Relaxed crystal structures

CaRuSi (P4/nmm), relaxed in r2SCAN+rVV10:
{"group": "P4/nmm", "origin": 2, "cell": {"a": 4.243, "c": 6.587}, "sites": [["Ca", "2c", 0.25, 0.25, 0.3215], ["Ru", "2a", 0.75, 0.25, 0], ["Si", "2c", 0.25, 0.25, 0.8311]]}

LaSiI (P-3m1), relaxed in r2SCAN+rVV10:
{"group": "P-3m1", "cell": {"a": 4.215, "c": 11.886}, "sites": [["La", "2c", 0, 0, 0.1731], ["Si", "2d", "1/3", "2/3", 0.9946], ["I", "2d", "1/3", "2/3", 0.3567]]}

SrRhSi (P4/nmm), relaxed in r2SCAN+rVV10:
{"group": "P4/nmm", "origin": 2, "cell": {"a": 4.066, "c": 8.811}, "sites": [["Sr", "2c", 0.25, 0.25, 0.307], ["Rh", "2a", 0.75, 0.25, 0], ["Si", "2c", 0.25, 0.25, 0.8616]]}

LaOsSi (P4/nmm), relaxed in r2SCAN+rVV10:
{"group": "P4/nmm", "origin": 2, "cell": {"a": 4.242, "c": 7.14}, "sites": [["La", "2c", 0.25, 0.25, 0.3168], ["Os", "2a", 0.75, 0.25, 0], ["Si", "2c", 0.25, 0.25, 0.8335]]}

BaRhSi (P4/nmm), relaxed in r2SCAN+rVV10:
{"group": "P4/nmm", "origin": 2, "cell": {"a": 4.09, "c": 10.019}, "sites": [["Ba", "2c", 0.25, 0.25, 0.2925], ["Rh", "2a", 0.75, 0.25, 0], ["Si", "2c", 0.25, 0.25, 0.881]]}

BaRuSi (P4/nmm), relaxed in r2SCAN+rVV10:
{"group": "P4/nmm", "origin": 2, "cell": {"a": 4.279, "c": 9.456}, "sites": [["Ba", "2c", 0.25, 0.25, 0.2789], ["Ru", "2a", 0.75, 0.25, 0], ["Si", "2c", 0.25, 0.25, 0.8929]]}

BaIrSi (P4/nmm), relaxed in r2SCAN+rVV10:
{"group": "P4/nmm", "origin": 2, "cell": {"a": 4.106, "c": 9.955}, "sites": [["Ba", "2c", 0.25, 0.25, 0.2911], ["Ir", "2a", 0.75, 0.25, 0], ["Si", "2c", 0.25, 0.25, 0.8786]]}

BaRhSi (P213), relaxed in r2SCAN+rVV10:
{"group": "P2_13", "cell": {"a": 6.61}, "sites": [["Ba", "4a", 0.1462, 0.1462, 0.1462], ["Rh", "4a", 0.4054, 0.4054, 0.4054], ["Si", "4a", 0.8507, 0.8507, 0.8507]]}
